Relaxed surfaces of GaInTe2 (P-3m1)

Miller indices refer to the conventional cell with roughly a = 4.2 Å, c = 17.5 Å. A slab's termination, or an adsorbate's site, needn't be the most stable one. Unless it was free, the lattice is the bulk crystal's, which may come from another functional.

A (0001) slab (2 Ga, 2 In and 4 Te atoms), relaxed in r2SCAN+rVV10:
8
Lattice="4.1797 0 0 -2.0899 3.6197 0 0 0 28.3246" pbc="T T F"
Te 2.09 1.207 7.17
Ga 0 2.413 8.39
In 0 2.413 10.997
Te 2.09 1.207 12.445
Te 0 2.413 15.88
In 2.09 1.207 17.328
Ga 2.09 1.207 19.935
Te 0 2.413 21.155

A (0001) slab (2 Ga, 2 In and 4 Te atoms), relaxed in r2SCAN+rVV10:
8
Lattice="4.1797 0 0 -2.0899 3.6197 0 0 0 28.387" pbc="T T F"
Te 0 2.413 7.168
In 2.09 1.207 8.614
Ga 2.09 1.207 11.222
Te 0 2.413 12.443
Te 2.09 1.207 15.944
Ga 0 2.413 17.165
In 0 2.413 19.773
Te 2.09 1.207 21.219
